Relaxed structures: Fm-3m SrO(100) on I4/mcm Ba3SiO5(001)

4 cells of SrO(100) on 1 of Ba3SiO5(001), with [01-1] along [100]; the film is strained by −0.4% and −0.4% in the plane and +0.4% along its normal. The learned potential PET-MAD placed the film on the substrate, for up to three pairs of terminations. DFT then relaxed up to 6 Å on each side of the interface, with the rest of the substrate held and the rest of the film rigid, and the same atoms of each slab alone.

The interface (24 Ba, 68 O, 8 Si and 28 Sr atoms), relaxed in r2SCAN+rVV10:
128
Lattice="7.2517 0 0 0 7.2517 0 0 0 53.76" pbc="T T F"
Ba 6.087 1.927 6.734
Ba 1.157 5.317 6.73
O 7.238 7.24 6.67
O 0.989 2.771 8.346
O 6.267 4.454 8.33
O 4.512 1.065 8.438
O 2.743 6.19 8.424
Si 0.001 3.621 9.331
Si 3.626 7.249 9.309
Ba 3.626 3.628 9.403
Ba 0.002 0.002 9.454
O 2.65 0.859 10.341
O 6.375 2.658 10.342
O 0.876 4.599 10.329
O 4.601 6.378 10.335
O 0 0 12.143
Ba 4.944 1.318 12.143
Ba 1.318 2.308 12.143
O 3.626 3.626 12.143
Ba 5.934 4.944 12.143
Ba 2.308 5.934 12.143
O 2.697 0.929 13.97
O 6.323 2.697 13.97
O 0.929 4.555 13.97
O 4.555 6.323 13.97
Ba 0 0 14.954
Si 3.626 0 14.954
Si 0 3.626 14.954
Ba 3.626 3.626 14.954
O 4.555 0.929 15.937
O 0.929 2.697 15.937
O 6.323 4.555 15.937
O 2.697 6.323 15.937
O 0 0 17.764
Ba 2.308 1.318 17.764
Ba 5.934 2.308 17.764
O 3.626 3.626 17.764
Ba 1.318 4.944 17.764
Ba 4.944 5.934 17.764
O 4.555 0.929 19.59
O 0.929 2.697 19.59
O 6.323 4.555 19.59
O 2.697 6.323 19.59
Ba 0 0 20.574
Si 3.626 0 20.574
Si 0 3.626 20.574
Ba 3.626 3.626 20.574
O 2.697 0.929 21.558
O 6.323 2.697 21.558
O 0.929 4.555 21.558
O 4.555 6.323 21.558
O 3.629 3.625 23.346
Ba 4.937 1.323 23.389
Ba 1.313 2.328 23.401
Ba 5.94 4.927 23.403
Ba 2.318 5.93 23.389
O 7.251 0.001 23.503
O 2.814 1.024 25.193
O 6.253 2.799 25.194
O 1.008 4.462 25.195
O 4.431 6.216 25.212
Ba 0.005 0.004 26.125
Ba 3.634 3.62 26.106
Si 3.622 0.004 26.201
Si 0.006 3.63 26.219
O 0.864 2.551 27.097
O 6.401 4.704 27.102
O 4.666 0.788 27.185
O 2.579 6.492 27.203
Ba 2.412 1.618 28.749
Ba 4.846 5.65 28.74
O 3.632 3.634 29.063
Sr 3.638 3.641 31.483
O 1.818 1.787 31.557
Sr 0.013 3.643 31.561
O 5.458 5.497 31.553
Sr 0.013 0.016 31.7
Sr 3.64 0.016 31.797
O 5.469 1.788 31.781
O 1.81 5.498 31.78
O 0.013 3.643 34.143
O 0.013 0.016 34.195
O 3.64 0.017 34.205
Sr 1.827 1.856 34.194
Sr 5.454 1.857 34.217
O 3.639 3.643 34.235
Sr 1.825 5.429 34.216
Sr 5.452 5.429 34.194
Sr 0.014 0.017 36.781
Sr 3.64 0.017 36.781
O 1.827 1.83 36.781
O 5.452 1.83 36.781
Sr 0.014 3.643 36.781
Sr 3.64 3.643 36.781
O 1.827 5.456 36.781
O 5.452 5.456 36.781
O 0.014 0.017 39.367
O 3.64 0.017 39.367
Sr 1.827 1.83 39.367
Sr 5.452 1.83 39.367
O 0.014 3.643 39.367
O 3.64 3.643 39.367
Sr 1.827 5.456 39.367
Sr 5.452 5.456 39.367
Sr 0.014 0.017 41.953
Sr 3.64 0.017 41.953
O 1.827 1.83 41.953
O 5.452 1.83 41.953
Sr 0.014 3.643 41.953
Sr 3.64 3.643 41.953
O 1.827 5.456 41.953
O 5.452 5.456 41.953
O 0.012 0.018 44.537
O 3.638 0.018 44.537
Sr 1.827 1.831 44.539
Sr 5.453 1.831 44.539
O 0.012 3.644 44.537
O 3.638 3.644 44.537
Sr 1.827 5.457 44.539
Sr 5.453 5.457 44.539
O 1.826 1.826 47.023
O 5.452 1.826 47.023
O 1.826 5.452 47.023
O 5.452 5.452 47.023
Sr 0.013 0.017 47.096
Sr 3.639 0.017 47.096
Sr 0.013 3.643 47.096
Sr 3.639 3.643 47.096

The strained slab of Fm-3m SrO(100) alone (28 O and 28 Sr atoms), relaxed in r2SCAN+rVV10:
56
Lattice="7.2517 0 0 0 7.2517 0 0 0 28.8" pbc="T T F"
Sr 0.019 0.021 6.688
Sr 3.644 0.021 6.688
O 1.831 1.833 6.747
O 5.457 1.833 6.747
Sr 0.019 3.647 6.688
Sr 3.644 3.647 6.688
O 1.831 5.458 6.747
O 5.457 5.458 6.747
O 0.019 0.021 9.213
O 3.644 0.021 9.213
Sr 1.831 1.834 9.239
Sr 5.457 1.834 9.239
O 0.019 3.647 9.213
O 3.644 3.647 9.213
Sr 1.831 5.46 9.239
Sr 5.457 5.46 9.239
Sr 0.019 0.021 11.814
Sr 3.645 0.021 11.814
O 1.832 1.834 11.814
O 5.458 1.834 11.814
Sr 0.019 3.647 11.814
Sr 3.645 3.647 11.814
O 1.832 5.46 11.814
O 5.458 5.46 11.814
O 0.019 0.021 14.4
O 3.645 0.021 14.4
Sr 1.832 1.834 14.4
Sr 5.458 1.834 14.4
O 0.019 3.647 14.4
O 3.645 3.647 14.4
Sr 1.832 5.46 14.4
Sr 5.458 5.46 14.4
Sr 0.019 0.021 16.986
Sr 3.645 0.021 16.986
O 1.832 1.834 16.986
O 5.458 1.834 16.986
Sr 0.019 3.647 16.986
Sr 3.645 3.647 16.986
O 1.832 5.46 16.986
O 5.458 5.46 16.986
O 0.018 0.022 19.57
O 3.644 0.022 19.57
Sr 1.833 1.836 19.572
Sr 5.458 1.836 19.572
O 0.018 3.648 19.57
O 3.644 3.648 19.57
Sr 1.833 5.462 19.572
Sr 5.458 5.462 19.572
Sr 0.019 0.021 22.129
Sr 3.645 0.021 22.129
O 1.831 1.83 22.056
O 5.457 1.83 22.056
Sr 0.019 3.647 22.129
Sr 3.645 3.647 22.129
O 1.831 5.456 22.056
O 5.457 5.456 22.056
